Relaxed crystal structures

Sc3AuN (Pm-3m), relaxed in r2SCAN:
{"group": "Pm-3m", "cell": {"a": 4.383}, "sites": [["Sc", "3c", 0, 0.5, 0.5], ["Au", "1a", 0, 0, 0], ["N", "1b", 0.5, 0.5, 0.5]]}
